Relaxed structures from a DFT study of HfCp(NMe2)3 adsorbed on Si(111), with one CH3 on each top Si atom

They can include metastable forms and reference structures, such as a clean host or a free molecule. Learned potentials proposed many of the starting structures, and made any amorphous part.

A slab (C20H59HfN3Si54), relaxed in r2SCAN+rVV10 with the first 27 atoms held:
137
Lattice="11.531 0 0 -5.7655 9.9862 0 0 0 35" pbc="T T F"
H 1.919 1.111 5
H 5.762 1.111 5
H 9.606 1.111 5
H -0.003 4.44 5
H 3.841 4.44 5
H 7.684 4.44 5
H -1.925 7.769 5
H 1.919 7.769 5
H 5.762 7.769 5
Si 1.922 1.11 6.495
Si 5.766 1.11 6.495
Si 9.609 1.11 6.495
Si 0 4.438 6.495
Si 3.844 4.438 6.495
Si 7.687 4.438 6.495
Si -1.922 7.767 6.495
Si 1.922 7.767 6.495
Si 5.766 7.767 6.495
Si 0 0 7.28
Si 3.844 0 7.28
Si 7.687 0 7.28
Si -1.922 3.329 7.28
Si 1.922 3.329 7.28
Si 5.766 3.329 7.28
Si -3.844 6.657 7.28
Si 0 6.657 7.28
Si 3.844 6.657 7.28
Si -0.001 0 9.629
Si 3.845 0.002 9.628
Si 7.686 0 9.629
Si -1.923 3.329 9.629
Si 1.921 3.329 9.629
Si 5.765 3.327 9.628
Si -3.844 6.658 9.628
Si 0 6.658 9.629
Si 3.842 6.657 9.628
Si 0 2.219 10.414
Si 3.844 2.22 10.417
Si 7.688 2.219 10.416
Si -1.922 5.549 10.414
Si 1.922 5.547 10.416
Si 5.766 5.546 10.408
Si -3.841 8.878 10.411
Si 0 8.877 10.416
Si 3.842 8.877 10.414
Si -0.002 2.219 12.764
Si 3.844 2.22 12.768
Si 7.687 2.219 12.767
Si -1.922 5.549 12.763
Si 1.923 5.544 12.766
Si 5.766 5.546 12.755
Si -3.841 8.878 12.759
Si 0 8.875 12.767
Si 3.838 8.877 12.764
Si 5.766 7.768 13.534
Si 1.921 1.109 13.553
Si 5.766 1.109 13.557
Si 9.609 1.108 13.558
Si -0.002 4.438 13.554
Si 3.848 4.441 13.559
Si 7.688 4.44 13.552
Si -1.922 7.767 13.558
Si 1.921 7.761 13.558
C 5.788 7.745 15.436
C 1.921 1.112 15.459
C 5.762 1.113 15.464
C 9.614 1.103 15.465
C -0.006 4.428 15.46
C 7.674 4.439 15.459
C 3.849 4.451 15.465
C -1.918 7.765 15.466
C 1.915 7.77 15.463
H 10.224 0.283 15.85
H 4.75 0.979 15.849
H 2.315 2.055 15.843
H 0.578 3.588 15.84
H 6.651 4.358 15.832
H 6.428 6.933 15.785
H 4.789 7.585 15.845
H 2.282 8.726 15.841
H 6.174 8.682 15.842
H 2.541 0.305 15.855
H 6.382 0.308 15.863
H 0.911 0.985 15.855
H 8.604 0.981 15.859
H 10.019 2.037 15.859
H 6.145 2.059 15.853
H 4.448 3.632 15.867
H 8.248 3.6 15.857
H -1.021 4.334 15.851
H 2.835 4.342 15.854
H 0.428 5.345 15.863
H 4.254 5.385 15.86
H 8.105 5.358 15.861
H -1.316 6.942 15.854
H 2.55 6.982 15.874
H 0.905 7.625 15.851
H -2.93 7.655 15.86
H -1.505 8.697 15.857
H 3.641 8.696 17.72
H 3.821 2.223 17.769
H 1.867 3.634 17.76
H 6.647 6.555 17.931
H 6.569 3.897 18.207
H 5.217 8.239 18.369
H 1.597 7.692 18.64
C 4.178 8.417 18.639
C 3.954 2.492 18.828
C 2.079 3.937 18.795
H 1.714 4.961 18.912
C 6.625 6.018 18.867
C 6.587 4.615 19.013
H 5.008 2.371 19.077
N 3.496 3.836 19.097
N 3.58 7.261 19.271
H 4.142 9.298 19.301
H 3.384 1.753 19.413
H 1.477 3.289 19.451
C 2.184 7.557 19.562
Hf 4.368 5.478 19.949
H 2.095 8.49 20.141
C 6.615 6.594 20.162
H 1.724 6.762 20.151
C 6.546 4.319 20.396
H 6.627 7.651 20.386
H 6.495 3.334 20.837
C 6.57 5.544 21.108
H 2.802 3.386 21.702
N 3.413 5.388 21.75
H 6.544 5.655 22.181
H 3.898 7.392 22.158
C 2.855 4.223 22.4
C 3.477 6.514 22.658
H 1.84 4.423 22.775
H 2.478 6.792 23.026
H 3.457 3.906 23.267
H 4.098 6.3 23.543

A slab (C20H59HfN3Si54), relaxed in r2SCAN+rVV10 with the first 27 atoms held:
137
Lattice="11.531 0 0 -5.7655 9.9862 0 0 0 35" pbc="T T F"
H 1.919 1.111 5
H 5.762 1.111 5
H 9.606 1.111 5
H -0.003 4.44 5
H 3.841 4.44 5
H 7.684 4.44 5
H -1.925 7.769 5
H 1.919 7.769 5
H 5.762 7.769 5
Si 1.922 1.11 6.495
Si 5.766 1.11 6.495
Si 9.609 1.11 6.495
Si 0 4.438 6.495
Si 3.844 4.438 6.495
Si 7.687 4.438 6.495
Si -1.922 7.767 6.495
Si 1.922 7.767 6.495
Si 5.766 7.767 6.495
Si 0 0 7.28
Si 3.844 0 7.28
Si 7.687 0 7.28
Si -1.922 3.329 7.28
Si 1.922 3.329 7.28
Si 5.766 3.329 7.28
Si -3.844 6.657 7.28
Si 0 6.657 7.28
Si 3.844 6.657 7.28
Si -1.922 3.328 9.629
Si 1.92 3.328 9.628
Si 5.765 3.328 9.629
Si -3.844 6.656 9.629
Si -0.002 6.655 9.628
Si 3.844 6.657 9.629
Si -1.923 9.984 9.629
Si 1.921 9.984 9.629
Si 5.765 9.984 9.629
Si 0 2.216 10.415
Si 3.842 2.218 10.411
Si 7.688 2.217 10.412
Si -1.923 5.545 10.417
Si 1.922 5.546 10.412
Si 5.766 5.547 10.413
Si -3.844 8.875 10.417
Si -0.001 8.873 10.411
Si 3.844 8.876 10.416
Si 0 2.213 12.765
Si 3.84 2.216 12.759
Si 7.689 2.216 12.76
Si -1.924 5.541 12.768
Si 1.921 5.545 12.761
Si 5.766 5.545 12.762
Si -3.845 8.872 12.768
Si -0.002 8.871 12.76
Si 3.842 8.875 12.767
Si 5.765 1.106 13.538
Si 3.843 4.435 13.547
Si 1.923 1.105 13.559
Si 9.609 1.108 13.56
Si 0.003 4.433 13.551
Si 7.684 4.43 13.559
Si -1.921 7.761 13.556
Si 1.92 7.762 13.553
Si 5.763 7.763 13.558
C 5.764 1.097 15.442
C 1.927 1.106 15.467
C 9.605 1.114 15.467
C 0.006 4.425 15.455
C 3.859 4.441 15.453
C 7.681 4.429 15.463
C -1.922 7.761 15.463
C 1.923 7.765 15.459
C 5.763 7.759 15.465
H 6.362 0.269 15.825
H 4.748 0.983 15.823
H 6.181 2.022 15.846
H 0.641 3.627 15.844
H 4.491 3.637 15.836
H -1.003 4.266 15.838
H 4.253 5.387 15.828
H 8.086 5.366 15.849
H -2.937 7.654 15.85
H 2.346 8.695 15.841
H 2.527 0.281 15.856
H 10.19 0.281 15.863
H 0.915 0.998 15.86
H 8.589 1.027 15.857
H 2.342 2.037 15.859
H 10.031 2.039 15.859
H 8.287 3.615 15.866
H 2.857 4.307 15.864
H 6.671 4.317 15.862
H 0.373 5.372 15.855
H -1.325 6.936 15.856
H 2.518 6.939 15.852
H 6.359 6.93 15.852
H 0.911 7.668 15.856
H 4.749 7.654 15.856
H -1.509 8.692 15.857
H 6.181 8.686 15.861
H -1.957 5.069 17.723
H 7.692 6.522 17.842
H 2.036 9.937 17.759
H 4.797 2.152 17.903
H 4.898 4.808 18.182
H 6.217 0.443 18.364
C 7.248 0.255 18.659
H 9.832 0.971 18.66
C -2.153 4.708 18.742
C 4.818 2.688 18.84
H -1.819 3.669 18.787
C 7.54 6.197 18.883
C 4.866 4.09 18.988
N 7.972 4.833 19.082
H 6.485 6.323 19.124
N 7.85 1.415 19.279
H 1.493 9.373 19.338
H -1.515 5.296 19.422
H -3.418 6.895 19.515
C 9.243 1.117 19.579
Hf 7.072 3.207 19.938
C 4.815 2.109 20.134
H 9.329 0.191 20.168
H 9.705 1.918 20.16
H 4.797 1.053 20.358
C 4.899 4.384 20.371
H 4.954 5.367 20.815
C 4.861 3.158 21.081
N 8.015 3.296 21.747
H -2.858 5.281 21.681
H 7.495 1.303 22.163
H 4.878 3.047 22.155
C 8.593 4.455 22.389
C 7.923 2.178 22.662
H -1.931 4.236 22.776
H 8.915 1.888 23.042
H 7.99 4.796 23.246
H 7.297 2.408 23.538

A slab (C20H59HfN3Si54), relaxed in r2SCAN+rVV10 with the first 27 atoms held:
137
Lattice="11.531 0 0 -5.7655 9.9862 0 0 0 35" pbc="T T F"
H 1.919 1.111 5
H 5.762 1.111 5
H 9.606 1.111 5
H -0.003 4.44 5
H 3.841 4.44 5
H 7.684 4.44 5
H -1.925 7.769 5
H 1.919 7.769 5
H 5.762 7.769 5
Si 1.922 1.11 6.495
Si 5.766 1.11 6.495
Si 9.609 1.11 6.495
Si 0 4.438 6.495
Si 3.844 4.438 6.495
Si 7.687 4.438 6.495
Si -1.922 7.767 6.495
Si 1.922 7.767 6.495
Si 5.766 7.767 6.495
Si 0 0 7.28
Si 3.844 0 7.28
Si 7.687 0 7.28
Si -1.922 3.329 7.28
Si 1.922 3.329 7.28
Si 5.766 3.329 7.28
Si -3.844 6.657 7.28
Si 0 6.657 7.28
Si 3.844 6.657 7.28
Si 3.843 0 9.629
Si 7.686 -0.001 9.629
Si -1.923 3.328 9.628
Si 1.922 3.329 9.628
Si 5.764 3.329 9.629
Si 0 6.658 9.628
Si 3.843 6.658 9.629
Si 7.685 6.658 9.629
Si 5.765 9.985 9.629
Si 0.001 2.218 10.41
Si 3.843 2.219 10.416
Si 7.686 2.218 10.412
Si -1.923 5.549 10.41
Si 1.922 5.548 10.413
Si 5.764 5.547 10.415
Si -3.844 8.876 10.416
Si -0.001 8.876 10.415
Si 3.843 8.877 10.416
Si 0.003 2.216 12.757
Si 3.841 2.216 12.767
Si 7.686 2.216 12.761
Si -1.926 5.547 12.758
Si 1.92 5.545 12.762
Si 5.76 5.546 12.765
Si -3.844 8.874 12.767
Si -0.001 8.872 12.766
Si 3.842 8.876 12.768
Si 9.613 1.113 13.549
Si -0.005 4.434 13.542
Si 7.684 4.436 13.547
Si 1.921 1.106 13.56
Si 5.765 1.106 13.553
Si 3.84 4.435 13.561
Si -1.922 7.762 13.559
Si 1.921 7.762 13.557
Si 5.766 7.765 13.555
C 0.004 4.44 15.446
C 1.927 1.112 15.467
C 5.77 1.117 15.459
C 9.621 1.13 15.452
C 3.838 4.44 15.468
C 7.702 4.441 15.452
C -1.917 7.758 15.467
C 1.917 7.77 15.463
C 5.763 7.766 15.461
H 8.617 0.957 15.843
H 6.142 2.071 15.836
H 9.976 2.085 15.844
H 0.596 3.611 15.836
H 8.335 3.637 15.833
H 0.437 5.368 15.822
H 8.096 5.386 15.83
H 4.751 7.626 15.844
H 2.315 8.712 15.844
H 2.517 0.28 15.858
H 6.408 0.323 15.855
H 10.269 0.348 15.851
H 0.916 1.025 15.87
H 4.764 0.97 15.857
H 2.359 2.038 15.851
H 4.438 3.62 15.865
H -1.003 4.348 15.857
H 2.823 4.332 15.856
H 6.701 4.306 15.864
H 4.248 5.374 15.857
H -1.316 6.933 15.854
H 2.532 6.962 15.864
H 6.385 6.962 15.858
H 0.906 7.649 15.855
H -2.93 7.651 15.86
H -1.502 8.689 15.857
H 6.143 8.712 15.853
H 3.955 8.944 17.643
H 7.623 2.065 17.727
H 1.53 3.237 17.875
H 0.265 5.25 18.138
H 8.556 4.522 18.216
H 2.586 9.916 18.187
C 3.477 9.39 18.526
C 7.75 2.509 18.703
H 6.149 9.228 18.67
H 1.137 1.794 18.811
C 1.178 2.885 18.856
C 8.238 3.809 18.961
C -0.05 4.897 19.131
N 10.151 0.285 19.227
N -0.117 3.454 19.186
H 3.156 8.551 19.165
H -1.015 5.35 19.36
H 1.947 3.166 19.593
C 5.591 9.53 19.57
C 7.465 1.892 19.946
Hf 9.972 2.208 19.933
H 0.683 5.292 19.853
H 7.089 0.889 20.087
H 5.346 8.61 20.121
H 0.488 0.138 20.202
C 8.265 3.994 20.362
H 8.603 4.878 20.884
C 7.783 2.81 20.973
N -0.753 1.939 21.79
H 0.531 3.591 21.827
H 7.69 2.637 22.034
H 9.601 0.229 22.109
C 0.137 2.829 22.501
C 10.26 0.906 22.661
H 0.989 2.282 22.933
H 11.072 0.299 23.089
H -0.368 3.34 23.336
H 9.688 1.321 23.507

A slab (C20H59HfN3Si54), relaxed in r2SCAN+rVV10 with the first 27 atoms held:
137
Lattice="11.531 0 0 -5.7655 9.9862 0 0 0 35" pbc="T T F"
H 1.919 1.111 5
H 5.762 1.111 5
H 9.606 1.111 5
H -0.003 4.44 5
H 3.841 4.44 5
H 7.684 4.44 5
H -1.925 7.769 5
H 1.919 7.769 5
H 5.762 7.769 5
Si 1.922 1.11 6.495
Si 5.766 1.11 6.495
Si 9.609 1.11 6.495
Si 0 4.438 6.495
Si 3.844 4.438 6.495
Si 7.687 4.438 6.495
Si -1.922 7.767 6.495
Si 1.922 7.767 6.495
Si 5.766 7.767 6.495
Si 0 0 7.28
Si 3.844 0 7.28
Si 7.687 0 7.28
Si -1.922 3.329 7.28
Si 1.922 3.329 7.28
Si 5.766 3.329 7.28
Si -3.844 6.657 7.28
Si 0 6.657 7.28
Si 3.844 6.657 7.28
Si 0 0 9.629
Si 3.844 0 9.629
Si 7.688 -0.001 9.628
Si -1.92 3.33 9.628
Si 1.92 3.33 9.629
Si 5.765 3.329 9.627
Si -3.844 6.657 9.629
Si 0 6.657 9.629
Si 3.843 6.658 9.629
Si 0 2.219 10.417
Si 3.842 2.22 10.411
Si 7.689 2.22 10.408
Si -1.921 5.548 10.415
Si 1.922 5.548 10.417
Si 5.765 5.547 10.413
Si -3.843 8.876 10.413
Si 0.001 8.876 10.414
Si 3.845 8.877 10.415
Si -0.002 2.218 12.768
Si 3.841 2.22 12.759
Si 7.689 2.219 12.755
Si -1.922 5.546 12.766
Si 1.922 5.549 12.768
Si 5.763 5.545 12.763
Si -3.843 8.873 12.762
Si 0.001 8.872 12.764
Si 3.846 8.879 12.766
Si 5.765 1.109 13.535
Si 1.923 1.106 13.551
Si 9.606 1.111 13.56
Si 0 4.438 13.558
Si 3.843 4.437 13.558
Si 7.686 4.436 13.551
Si -1.921 7.765 13.557
Si 1.927 7.768 13.558
Si 5.767 7.763 13.552
C 5.78 1.142 15.437
C 1.925 1.103 15.456
C 9.602 1.108 15.465
C 0 4.432 15.465
C 3.847 4.441 15.465
C 7.697 4.423 15.459
C -1.916 7.772 15.464
C 1.927 7.76 15.463
C 5.783 7.763 15.457
H 2.547 0.296 15.849
H 6.423 0.36 15.844
H 0.913 0.963 15.84
H 4.778 1.001 15.848
H 6.159 2.104 15.786
H 0.621 3.621 15.85
H 8.277 3.575 15.829
H 6.369 6.928 15.845
H 2.56 6.958 15.848
H 0.918 7.602 15.846
H -1.515 8.712 15.848
H 6.225 8.686 15.835
H 10.207 0.288 15.855
H 8.593 0.989 15.865
H 2.306 2.046 15.853
H 10.009 2.039 15.864
H 4.45 3.62 15.858
H -1.01 4.294 15.855
H 2.835 4.331 15.859
H 6.687 4.34 15.863
H 8.142 5.337 15.857
H 0.391 5.371 15.862
H 4.258 5.375 15.853
H -1.301 6.961 15.857
H -2.926 7.651 15.86
H 4.773 7.684 15.864
H 2.296 8.704 15.872
H 0.056 2.129 17.734
H 0.212 8.84 17.706
H 5.544 9.726 17.748
H 6.402 2.505 17.959
H 8.767 3.724 18.197
H 5.624 0.441 18.393
H 2.126 7.538 18.549
C 0.214 9.428 18.636
C -0.25 2.131 18.791
C 5.177 9.773 18.784
C 6.9 2.74 18.887
H 4.465 8.954 18.91
H -0.665 3.112 19.019
C 8.148 3.385 19.013
N 10.337 1.075 19.073
N 1.529 9.457 19.241
H -0.523 8.955 19.306
H 0.671 2.011 19.384
H -5.493 9.572 19.441
C 1.96 8.088 19.488
Hf 8.479 1.016 19.927
H 1.196 7.534 20.057
H 2.881 8.061 20.072
C 6.428 2.439 20.19
H 5.504 1.934 20.43
C 8.455 3.481 20.39
H -2.18 3.909 20.817
C 7.387 2.902 21.12
N 9.033 0.193 21.713
H 11.065 0.698 21.678
H 1.3 9.554 22.106
H 7.325 2.817 22.194
C 10.316 0.308 22.369
C 2.265 9.645 22.612
H 4.899 9.316 22.736
H 2.545 8.644 22.973
H 10.276 0.979 23.242
H 7.889 0.294 23.502
